Relaxed structures from a DFT study of C at the asymmetric 86° grain boundary (8 -9 1 5)/(4 -3 -1 -15) in hcp Ru

They can include metastable forms and reference structures, such as a clean host or a free molecule. Learned potentials proposed many of the starting structures, and made any amorphous part.

A form of the boundary (C8Ru230), relaxed in r2SCAN:
238
Lattice="9.7382 0 -0.0011 0.3638 10.6345 -0.0016 -2.2755 1.6109 30.8999" pbc="T T T"
Ru 4.484 9.546 0.015
Ru 7.11 9.282 0.219
Ru 5.611 7.105 0.272
Ru 6.735 4.656 0.531
Ru 8.231 6.836 0.486
Ru 7.864 2.214 0.805
Ru 9.358 4.39 0.753
Ru 0.743 1.947 1.029
Ru 9.35 10.411 1.056
Ru 0.745 7.96 1.325
Ru 2.24 10.14 1.295
Ru 3.364 7.697 1.537
Ru 1.873 5.513 1.598
Ru 4.494 5.246 1.818
Ru 3.003 3.07 1.855
Ru 4.142 0.628 2.136
Ru 5.617 2.805 2.074
Ru 6.742 0.365 2.324
Ru 5.604 8.831 2.341
Ru 8.237 8.575 2.549
Ru 6.732 6.394 2.619
Ru 9.367 6.109 2.827
Ru 7.836 3.924 2.88
Ru 0.756 3.661 3.108
Ru 8.971 1.484 3.157
Ru 1.918 1.237 3.386
Ru 0.746 9.689 3.43
Ru 1.89 7.237 3.67
Ru 3.386 9.421 3.667
Ru 4.494 6.983 3.877
Ru 3.019 4.825 3.968
Ru 4.16 2.357 4.246
Ru 5.594 4.527 4.186
Ru 6.742 2.07 4.477
Ru 5.646 10.511 4.478
Ru 6.726 8.099 4.645
Ru 8.238 10.26 4.709
Ru 7.83 5.637 4.92
Ru 9.355 7.82 4.85
Ru 8.977 3.242 5.213
Ru 0.758 5.375 5.154
Ru 1.896 2.97 5.384
Ru 0.347 0.8 5.452
Ru 3.021 0.51 5.693
Ru 1.891 8.989 5.777
Ru 3.009 6.551 6.028
Ru 4.548 8.672 5.995
Ru 5.554 6.202 6.266
Ru 5.265 1.563 6.53
Ru 6.722 3.811 6.549
Ru 4.13 3.972 6.455
Ru 7.876 1.325 6.819
Ru 7.733 7.428 6.828
Ru 9.356 9.588 7.008
Ru 0.701 7.079 7.087
Ru 8.896 5.082 7.288
Ru 6.616 9.837 7.315
Ru 0.479 2.661 7.407
Ru 1.968 4.768 7.652
Ru 1.899 10.848 7.67
C 6.923 5.789 7.777
Ru 3.912 9.24 8.286
C 3.712 4.109 8.602
C 9.09 10.693 8.608
Ru 5.38 2.775 8.736
Ru 7.997 3.218 8.713
C 0.3 4.183 8.811
Ru 1.414 8.638 8.751
Ru 2.77 2.185 8.93
Ru 5.833 7.333 8.91
Ru 8.457 8.011 9.037
Ru 3.167 6.83 9.243
Ru 7.179 0.914 9.478
Ru 0.158 1.5 9.497
Ru 0.499 6.169 9.599
Ru 5.057 11.027 9.701
Ru 7.629 5.605 9.766
Ru 5.01 4.988 10.062
Ru 2.471 10.465 10.173
Ru 2.426 4.4 10.341
Ru -0.204 9.821 10.433
Ru 6.87 9.209 10.591
Ru -0.211 3.813 10.721
Ru 4.326 8.602 10.817
Ru 6.873 3.168 10.935
Ru 4.275 2.592 11.148
Ru 1.697 8.003 11.162
Ru 1.704 2.022 11.455
Ru 8.79 7.378 11.451
Ru 6.159 6.814 11.57
Ru 8.739 1.415 11.773
Ru 3.538 6.244 11.842
Ru 6.149 0.805 11.931
Ru 0.927 5.65 12.198
Ru 3.944 10.84 12.21
Ru 8.014 5.039 12.463
Ru 1.311 10.254 12.492
Ru 5.395 4.445 12.651
Ru 8.381 9.641 12.748
Ru 2.797 3.863 12.953
Ru 5.786 9.045 12.968
Ru 0.177 3.246 13.248
Ru 3.19 8.456 13.238
Ru 7.26 2.659 13.488
Ru 0.55 7.877 13.534
Ru 4.659 2.064 13.713
Ru 7.639 7.275 13.787
Ru 2.055 1.47 13.998
Ru 5.036 6.682 14.018
Ru -0.575 0.865 14.268
Ru 2.425 6.093 14.298
Ru 6.894 10.916 14.528
Ru -0.208 5.494 14.555
Ru 6.893 4.897 14.814
Ru 4.286 10.31 14.767
Ru 1.678 9.725 15.043
Ru 4.287 4.305 15.076
Ru 1.679 3.712 15.348
Ru 8.784 9.12 15.294
Ru 6.147 8.533 15.549
Ru -0.958 3.125 15.603
Ru 3.539 7.94 15.821
Ru 6.149 2.52 15.854
Ru 3.54 1.935 16.13
Ru 0.933 7.348 16.083
Ru 8.035 6.751 16.342
Ru 0.932 1.329 16.369
Ru 5.401 6.153 16.599
Ru 8.402 11.381 16.629
Ru 2.791 5.564 16.879
Ru 5.772 10.775 16.899
Ru 0.188 4.971 17.111
Ru 3.168 10.181 17.184
Ru 7.277 4.368 17.364
Ru 0.567 9.586 17.409
Ru 7.649 8.999 17.649
Ru 4.637 3.789 17.659
Ru 2.041 3.201 17.929
Ru 5.029 8.383 17.944
Ru -0.554 2.604 18.149
Ru 2.431 7.8 18.246
Ru 6.515 1.992 18.406
Ru -0.187 7.207 18.435
Ru 3.883 1.405 18.687
Ru 6.899 6.596 18.699
Ru 1.678 11.44 18.967
Ru 4.288 6.001 19.055
Ru -0.912 10.83 19.124
Ru 1.667 5.431 19.327
Ru -0.963 4.867 19.447
Ru 6.123 10.224 19.442
Ru 6.129 4.242 19.735
Ru 3.551 9.654 19.749
Ru 0.953 9.078 19.962
Ru 3.5 3.643 20.08
Ru 8.037 8.433 20.176
Ru 0.957 3.037 20.306
Ru 8.031 2.424 20.465
Ru 5.4 7.846 20.556
Ru 5.355 1.781 20.724
Ru 2.816 7.257 20.835
Ru 0.197 6.641 21.131
Ru 2.77 1.218 21.196
Ru 7.328 6.077 21.298
Ru 7.669 10.746 21.401
Ru 0.648 11.332 21.419
Ru 4.659 5.416 21.654
Ru -0.631 4.235 21.861
Ru 1.994 4.912 21.987
Ru 5.057 10.061 21.967
Ru 6.413 3.607 22.146
C 7.526 8.063 22.087
Ru -0.17 9.027 22.184
Ru 2.446 9.471 22.161
C -1.264 1.552 22.289
C 4.114 8.136 22.295
Ru 3.915 3.006 22.611
C 0.903 6.456 23.121
Ru 5.928 1.397 23.228
Ru 5.859 7.478 23.245
Ru 7.347 9.584 23.491
Ru 1.21 2.409 23.582
Ru -1.07 7.163 23.609
Ru 7.125 5.167 23.811
Ru -1.53 2.657 23.889
Ru 0.094 4.817 24.07
Ru -0.05 10.921 24.078
Ru 1.105 8.434 24.348
Ru 3.696 8.274 24.443
Ru 2.561 10.682 24.367
Ru 2.272 6.044 24.631
Ru 3.278 3.573 24.903
Ru 4.817 5.694 24.869
Ru 5.936 3.257 25.12
Ru 4.805 11.735 25.204
Ru 7.479 11.445 25.445
Ru 5.93 9.276 25.513
Ru 7.068 6.871 25.743
Ru -1.15 9.003 25.684
Ru -1.528 4.426 26.047
Ru -0.003 6.609 25.977
Ru -0.411 1.986 26.188
Ru 1.101 4.147 26.252
Ru 2.181 1.735 26.419
Ru 1.085 10.176 26.42
Ru 2.232 7.719 26.711
Ru 3.667 9.889 26.651
Ru 4.808 7.421 26.93
Ru 3.332 5.262 27.02
Ru 4.441 2.824 27.23
Ru 5.936 5.009 27.228
Ru 7.081 2.556 27.467
Ru 5.908 11.009 27.511
Ru -1.144 10.761 27.74
Ru 7.071 8.584 27.789
Ru -0.01 8.321 28.017
Ru -1.541 6.137 28.07
Ru -0.411 3.671 28.349
Ru 1.094 5.851 28.279
Ru 2.223 3.415 28.556
Ru 1.084 11.881 28.573
Ru 2.21 9.44 28.824
Ru 3.685 11.618 28.762
Ru 4.823 9.175 29.043
Ru 3.332 6.999 29.079
Ru 5.953 6.733 29.3
Ru 4.462 4.548 29.36
Ru 5.587 2.106 29.602
Ru 7.082 4.285 29.573
Ru -1.523 1.834 29.841
Ru 7.084 10.298 29.869
Ru -1.532 7.855 30.145
Ru -0.037 10.032 30.093
Ru -0.404 5.409 30.411
Ru 1.091 7.589 30.366
Ru 2.215 5.14 30.625
Ru 0.717 2.964 30.678
Ru 3.342 2.7 30.882
